Relaxed surfaces of YCu2In (Fm-3m)

Miller indices refer to the conventional cell with roughly a = 6.6 Å. A slab's termination, or an adsorbate's site, needn't be the most stable one. Unless it was free, the lattice is the bulk crystal's, which may come from another functional.

A (100) slab (20 Cu, 10 In and 10 Y atoms), relaxed in r2SCAN with the first 16 atoms held:
40
Lattice="6.5959 0 0 0 6.5959 0 0 0 30.1408" pbc="T T F"
Cu 1.649 1.649 12.597
Cu 4.947 1.649 12.597
Cu 1.649 4.947 12.597
Cu 4.947 4.947 12.597
Y 0 0 14.246
In 3.298 0 14.246
In 0 3.298 14.246
Y 3.298 3.298 14.246
Cu 1.649 1.649 15.895
Cu 4.947 1.649 15.895
Cu 1.649 4.947 15.895
Cu 4.947 4.947 15.895
In 0 0 17.544
Y 3.298 0 17.544
Y 0 3.298 17.544
In 3.298 3.298 17.544
Y 0 0 7.577
Y 3.298 3.298 7.599
In 3.298 0 7.721
In 0 3.298 7.721
Cu 1.64 1.64 9.265
Cu 4.956 1.64 9.265
Cu 1.64 4.956 9.265
Cu 4.956 4.956 9.265
In 0 0 10.938
In 3.298 3.298 10.941
Y 3.298 0 10.985
Y 0 3.298 10.985
Cu 1.926 1.926 19.4
Cu 4.67 1.926 19.4
Cu 1.926 4.67 19.4
Cu 4.67 4.67 19.4
Y 0 0 20.442
In 3.298 0 21.053
In 0 3.298 21.053
Y 3.298 3.298 21.439
Cu 1.241 1.241 22.447
Cu 5.355 1.241 22.447
Cu 1.241 5.355 22.447
Cu 5.355 5.355 22.447

A (110) slab (14 Cu, 7 In and 7 Y atoms), relaxed in r2SCAN:
28
Lattice="4.664 0 0 0 6.5959 0 0 0 29.2921" pbc="T T F"
Y 0 0 7.485
In 0 3.298 7.686
Cu 2.332 1.796 7.757
Cu 2.332 4.8 7.757
In 2.332 0 9.937
Cu 0 1.546 9.863
Cu 0 5.05 9.863
Y 2.332 3.298 10.075
Y 0 0 12.279
In 0 3.298 12.306
Cu 2.332 1.606 12.359
Cu 2.332 4.99 12.359
In 2.332 0 14.646
Cu 0 1.637 14.646
Y 2.332 3.298 14.646
Cu 0 4.959 14.646
Cu 2.332 1.606 16.933
Cu 2.332 4.99 16.933
Y 0 0 17.013
In 0 3.298 16.986
Y 2.332 3.298 19.217
In 2.332 0 19.355
Cu 0 1.546 19.429
Cu 0 5.05 19.429
Cu 2.332 1.796 21.535
Cu 2.332 4.8 21.535
In 0 3.298 21.606
Y 0 0 21.807

A (211) slab (16 Cu, 8 In and 8 Y atoms), relaxed in r2SCAN:
32
Lattice="4.664 0 0 0 11.4245 0 0 0 24.7247" pbc="T T F"
In 2.332 5.646 7.62
Y 2.332 11.273 7.707
Cu 2.332 2.905 7.862
Cu 0 4.279 8.016
Cu 2.332 8.448 7.998
In 0 1.738 8.796
Cu 0 10.049 8.792
Y 0 7.224 8.931
Cu 2.332 1.116 10.266
Y 2.332 3.964 10.339
In 2.332 9.512 10.428
Cu 2.332 6.789 10.558
Cu 0 2.746 11.53
Cu 0 8.415 11.531
Y 0 11.345 11.517
In 0 5.671 11.835
In 2.332 1.946 12.89
Cu 2.332 4.87 13.194
Y 2.332 7.696 13.208
Cu 2.332 10.626 13.193
Cu 0 0.827 14.167
In 0 9.529 14.296
Y 0 3.652 14.386
Cu 0 6.5 14.459
Y 2.332 0.393 15.794
In 2.332 5.878 15.928
Cu 2.332 8.992 15.933
Cu 2.332 3.337 16.709
Cu 0 10.593 16.726
Cu 0 4.712 16.862
Y 0 7.768 17.017
In 0 1.97 17.105

A (111) slab (8 Cu, 4 In and 4 Y atoms), relaxed in r2SCAN with the first 6 atoms held:
16
Lattice="4.664 0 0 -2.332 4.0392 0 0 0 29.5806" pbc="T T F"
Cu 2.332 1.346 12.41
In 0 0 13.362
Cu 0 2.693 14.314
Y 2.332 1.346 15.266
Cu 0 0 16.218
In 0 2.693 17.17
Y 0 0 7.687
Cu 0 2.693 8.54
In 2.332 1.346 9.54
Cu 0 0 10.485
Y 0 2.693 11.44
Cu 2.332 1.346 18.099
Y 0 0 19.136
In 2.332 1.346 21.017
Cu 0 2.693 21.182
Cu 0 0 21.747

A (331) slab (28 Cu, 14 In and 14 Y atoms), relaxed in r2SCAN:
56
Lattice="4.664 0 0 0 20.33 0 0 0 25.8925" pbc="T T F"
Y 0 0.017 7.862
Cu 2.332 18.546 8.085
Cu 0 8.471 8.281
In 0 17.222 8.465
In 2.332 6.974 8.572
Cu 2.332 15.796 8.76
Cu 0 5.587 8.91
Y 0 13.99 8.954
Y 2.332 3.77 9.082
Cu 2.332 9.559 9.196
Cu 2.332 12.254 9.481
Cu 0 2.244 9.601
In 0 10.782 9.736
In 2.332 0.632 9.964
Cu 0 19.348 10.454
Y 0 7.659 10.768
Y 2.332 17.711 10.756
Cu 0 15.976 10.978
Cu 2.332 5.831 11.159
In 2.332 14.402 11.329
In 0 4.305 11.46
Cu 0 12.851 11.589
Cu 2.332 2.829 11.791
Y 2.332 11.161 12.015
Y 0 1.157 12.29
Cu 0 9.746 12.621
Cu 2.332 19.9 12.554
In 2.332 8.025 12.946
In 0 18.19 12.946
Cu 0 6.304 13.271
Cu 2.332 16.48 13.338
Y 0 14.893 13.603
Y 2.332 4.889 13.877
Cu 2.332 13.221 14.101
Cu 0 3.199 14.303
In 0 11.745 14.433
In 2.332 1.648 14.564
Cu 2.332 10.219 14.734
Cu 0 0.074 14.915
Y 0 8.391 15.124
Y 2.332 18.669 15.137
Cu 0 17.032 15.438
In 2.332 15.418 15.929
In 0 5.268 16.156
Cu 0 13.806 16.292
Cu 2.332 3.796 16.412
Cu 2.332 6.491 16.696
Y 2.332 12.28 16.81
Y 0 2.06 16.939
Cu 0 10.463 16.982
Cu 2.332 0.254 17.133
In 2.332 9.076 17.321
In 0 19.158 17.427
Cu 0 7.579 17.611
Cu 2.332 17.834 17.808
Y 0 16.033 18.031

A (531) slab (40 Cu, 20 In and 20 Y atoms), relaxed in r2SCAN:
80
Lattice="8.0783 0 0 2.6928 15.9307 0 0 0 26.4492" pbc="T T F"
Y 2.699 15.873 7.778
Cu 2.559 1.337 8.212
In 5.438 1.889 8.214
Cu 3.059 8.574 8.231
In 6.94 9.894 8.318
Y 2.856 4.002 8.405
Cu 8.431 2.701 8.576
Cu 9.534 10.461 8.727
Y 4.181 11.415 8.698
Cu 5.491 4.639 9.208
Cu 8.822 8.085 9.162
In 8.088 5.458 9.269
In 9.491 13.25 9.271
Cu 6.825 12.392 9.392
Cu 2.743 6.545 9.574
Cu 4.082 14.143 9.586
Y 6.733 15.25 9.619
Y 5.532 7.49 9.75
Cu 6.692 0.16 10.131
In 1.316 0.984 10.515
Cu 3.879 2.247 10.456
In 2.857 9.119 10.756
Y 6.795 2.935 10.92
Cu 1.501 3.797 10.926
Cu 5.469 10.149 10.902
Y 8.22 10.768 11.17
Cu 2.853 11.833 11.187
In 3.947 4.86 11.466
In 5.368 12.767 11.64
Cu 7.989 13.666 11.627
Cu 6.524 5.688 11.752
Y 1.219 6.662 11.998
Y 2.63 14.531 12.148
Cu 5.449 15.402 12.268
Cu 4.092 7.355 12.448
In 5.339 0.456 12.581
In 6.662 8.392 12.839
Cu 8.091 1.353 12.946
Y 2.696 2.275 13.079
Cu 9.455 9.206 13.183
Cu 5.355 3.311 13.266
Y 4.036 10.242 13.37
Cu 6.72 11.164 13.503
In 8.148 4.125 13.61
In 9.471 12.061 13.868
Cu 2.64 5.162 14.001
Cu 3.975 13.046 14.181
Y 6.795 13.917 14.301
Y 5.513 5.855 14.451
Cu 8.286 6.829 14.697
Cu 9.514 14.782 14.822
In 4.057 15.681 14.81
In 2.785 7.657 14.983
Cu 3.879 0.683 15.262
Y 6.591 1.749 15.279
Cu 1.263 2.368 15.547
Cu 5.231 8.72 15.523
Y 8.016 9.582 15.529
In 3.875 3.398 15.694
In 5.416 11.533 15.934
Cu 2.853 10.27 15.993
Cu 8.119 12.357 16.318
Y 1.2 5.027 16.699
Y 2.691 13.198 16.83
Cu 3.989 5.972 16.875
Cu 5.343 14.305 16.863
Cu 7.985 0.125 17.058
In 6.722 7.059 17.18
Cu 9.32 7.878 17.241
In 8.012 15.197 17.178
Cu 5.988 4.432 17.288
Cu 5.277 2.056 17.722
Y 2.551 1.102 17.751
Cu 6.38 9.816 17.873
Y 3.876 8.515 18.044
In 7.87 2.623 18.131
Cu 3.673 3.943 18.219
In 9.372 10.628 18.235
Cu 4.173 11.18 18.237
Y 6.725 12.574 18.671

A (221) slab (20 Cu, 10 In and 10 Y atoms), relaxed in r2SCAN:
40
Lattice="4.664 0 0 0 13.9921 0 0 0 26.2932" pbc="T T F"
Cu 2.332 4.693 7.954
Y 2.332 10.292 8.229
In 0 3.269 8.336
Cu 0 5.905 8.691
Cu 0 8.587 8.692
Cu 2.332 1.913 8.892
Y 0 0.088 9.107
In 2.332 7.174 9.096
Cu 2.332 12.607 9.814
In 0 10.94 10.295
Y 2.332 4.147 10.54
Cu 2.332 9.412 10.928
Cu 0 2.333 10.952
Y 0 7.677 11.319
In 2.332 0.864 11.496
Cu 0 13.304 11.798
Cu 2.332 6.304 12.294
Y 2.332 11.742 12.568
In 0 4.571 12.716
Cu 0 10.095 12.962
Cu 2.332 3.12 13.331
In 2.332 8.643 13.577
Y 0 1.473 13.725
Cu 0 6.911 13.999
Cu 2.332 13.903 14.495
In 0 12.351 14.797
Y 2.332 5.538 14.975
Cu 2.332 10.881 15.341
Cu 0 3.803 15.365
Y 0 9.068 15.753
In 2.332 2.275 15.999
Cu 0 0.608 16.479
In 0 6.041 17.198
Y 2.332 13.127 17.186
Cu 0 11.302 17.402
Cu 2.332 4.628 17.601
Cu 2.332 7.309 17.603
In 2.332 9.946 17.957
Y 0 2.922 18.064
Cu 0 8.521 18.339

A (331) slab (14 Cu, 7 In and 7 Y atoms), relaxed in r2SCAN with the first 10 atoms held:
28
Lattice="4.664 0 0 2.332 10.165 0 0 0 25.5142" pbc="T T F"
Cu 2.332 5.885 11.055
In 4.664 4.28 11.433
Cu 2.332 2.675 11.811
Y 4.664 1.07 12.19
Cu 4.664 9.63 12.568
In 2.332 8.025 12.946
Cu 4.664 6.42 13.325
Y 2.332 4.815 13.703
Cu 4.664 3.21 14.081
In 2.332 1.605 14.459
Y 2.334 10.114 7.781
Cu 4.665 8.331 8.046
In 2.333 6.969 8.449
Cu 4.666 5.529 8.793
Y 2.333 3.735 9.08
Cu 4.665 2.187 9.526
In 2.333 0.561 9.9
Cu 2.333 9.102 10.365
Y 4.664 7.516 10.717
Cu 4.663 0.018 14.825
Y 4.664 8.423 15.166
In 4.664 5.246 16.013
Cu 2.332 3.799 16.288
Cu 2.333 6.428 16.685
Y 4.665 2.075 16.79
Cu 2.334 0.318 16.984
In 2.333 9.014 17.372
Cu 4.664 7.465 17.601

A (311) slab (28 Cu, 14 In and 14 Y atoms), relaxed in r2SCAN:
56
Lattice="4.664 0 0 0 15.4688 0 0 0 29.2212" pbc="T T F"
Y 0 0.053 7.848
Cu 2.332 6.194 8.307
Cu 0 12.708 8.439
In 0 9.86 8.554
In 2.332 2.032 8.671
Cu 0 7.21 8.9
Cu 2.332 8.502 9.116
Cu 2.332 14.388 9.062
Y 0 4.327 9.373
Y 2.332 11.62 9.579
Cu 0 1.637 10.169
In 0 14.048 10.715
In 2.332 6.267 10.819
Cu 2.332 3.45 11.034
Cu 0 11.293 11.215
Y 0 8.461 11.488
Y 2.332 0.614 11.577
Cu 2.332 13.2 11.987
Cu 0 5.565 12.088
In 0 2.819 12.616
In 2.332 10.533 12.699
Cu 0 0.035 13.123
Cu 2.332 7.766 13.143
Y 2.332 4.884 13.606
Y 0 12.651 13.644
Cu 2.332 2.055 14.044
Cu 0 9.779 14.074
In 0 7.031 14.611
In 2.332 14.766 14.611
Cu 0 4.283 15.147
Cu 2.332 12.008 15.178
Y 0 1.411 15.577
Y 2.332 9.178 15.615
Cu 2.332 6.297 16.078
Cu 0 14.028 16.098
In 2.332 3.53 16.522
In 0 11.244 16.606
Cu 0 8.497 17.133
Cu 2.332 0.863 17.234
Y 2.332 13.449 17.644
Y 0 5.602 17.733
Cu 0 2.77 18.006
Cu 2.332 10.612 18.187
In 2.332 7.796 18.402
In 0 0.015 18.506
Cu 0 12.426 19.052
Y 2.332 2.442 19.642
Y 0 9.735 19.848
Cu 2.332 5.561 20.105
Cu 2.332 15.144 20.159
Cu 0 6.853 20.321
In 2.332 12.031 20.551
In 0 4.203 20.667
Cu 0 1.355 20.783
Cu 2.332 7.869 20.914
Y 0 14.01 21.373

A (531) slab (20 Cu, 10 In and 10 Y atoms), relaxed in r2SCAN with the first 16 atoms held:
40
Lattice="8.0783 0 0 -1.3464 7.9653 0 0 0 26.1704" pbc="T T F"
Y 4.039 6.145 10.995
Cu 4.039 0.683 11.273
In 2.693 3.186 11.552
Cu 1.346 5.69 11.831
Y 1.346 0.228 12.11
Cu 0 2.731 12.388
In 6.732 5.234 12.667
Cu 5.386 7.738 12.946
Y 5.386 2.276 13.225
Cu 4.039 4.779 13.503
In 2.693 7.283 13.782
Cu 2.693 1.821 14.061
Y 1.346 4.324 14.339
Cu 0 6.827 14.618
In 0 1.365 14.897
Cu 6.732 3.869 15.176
Y 6.688 7.907 7.748
In 5.579 4.952 8.246
Cu 6.536 2.338 8.298
Cu 3.047 5.497 8.413
Cu 3.976 7.859 8.589
Y 3.794 2.325 8.727
In 1.331 7.237 9.314
Cu 1.193 1.572 9.563
Y 0.224 4.188 9.68
Cu 6.791 6.561 10.179
In 6.74 1.111 10.577
Cu 5.567 3.611 10.681
Y 5.286 6.332 15.474
Cu 5.448 0.965 15.698
In 4.051 3.357 15.9
Y 2.767 0.275 16.626
Cu 1.531 2.966 16.936
In -0.08 5.418 17.106
Cu 2.685 5.334 17.222
Cu 6.703 7.91 17.243
Y 6.802 2.487 17.727
Cu 5.128 4.973 17.854
Cu 3.993 2.226 18.236
In 4.087 7.586 18.182

A (310) slab (20 Cu, 10 In and 10 Y atoms), relaxed in r2SCAN with the first 12 atoms held:
40
Lattice="6.5959 0 0 0 10.4291 0 0 0 25.7291" pbc="T T F"
Y 0 2.086 11.822
In 3.298 2.086 11.822
Cu 1.649 7.3 11.822
Cu 4.947 7.3 11.822
Cu 1.649 0 12.865
Cu 4.947 0 12.865
In 0 5.215 12.865
Y 3.298 5.215 12.865
Cu 1.649 3.129 13.907
Cu 4.947 3.129 13.907
Y 0 8.343 13.907
In 3.298 8.343 13.907
Y 0 0.161 7.659
In 3.298 10.392 7.737
Y 3.298 3.108 8.567
In 0 3.111 8.758
Cu 1.577 8.483 8.813
Cu 5.019 8.483 8.813
Y 0 6.201 9.642
Cu 1.687 1.053 9.736
Cu 4.908 1.053 9.736
In 3.298 6.324 9.705
Cu 1.74 4.164 10.7
Cu 4.856 4.164 10.7
In 0 9.406 10.827
Y 3.298 9.369 10.849
In 0 1.122 14.757
Y 3.298 0.898 15.004
Cu 1.888 6.317 15.109
Cu 4.708 6.317 15.109
Y 0 4.277 16.006
In 3.298 3.853 16.109
Cu 1.185 9.857 16.507
Cu 5.411 9.857 16.507
Cu 1.46 1.857 16.887
Cu 5.136 1.857 16.887
In 0 7.406 17.096
Y 3.298 8.148 17.103
Cu 2.056 5.704 17.517
Cu 4.54 5.704 17.517

A (210) slab (14 Cu, 7 In and 7 Y atoms), relaxed in r2SCAN with the first 12 atoms held:
28
Lattice="6.5959 0 0 -3.298 7.3745 0 0 0 24.8868" pbc="T T F"
Y 0 5.9 10.6
In 3.298 5.9 10.6
Cu -1.649 3.687 11.337
Cu 1.649 3.687 11.337
Y 0 1.475 12.075
In 3.298 1.475 12.075
Cu -1.649 6.637 12.812
Cu 1.649 6.637 12.812
In 0 4.425 13.55
Y 3.298 4.425 13.55
Cu 1.649 2.212 14.287
Cu 4.947 2.212 14.287
Y 0 0.165 7.603
In 0 7.288 7.674
Cu -1.767 5.289 8.466
Cu 1.767 5.289 8.466
Y 3.298 2.881 8.983
In 0 3.04 9.129
Cu 1.607 0.733 9.817
Cu 4.988 0.733 9.817
In 0 0.051 14.845
Y 0 7.271 15.102
Cu -2.072 5.383 16.142
Cu 2.072 5.383 16.142
In 3.298 2.859 16.531
Y 0 3.375 16.513
Cu 1.328 0.92 16.905
Cu 5.268 0.92 16.905
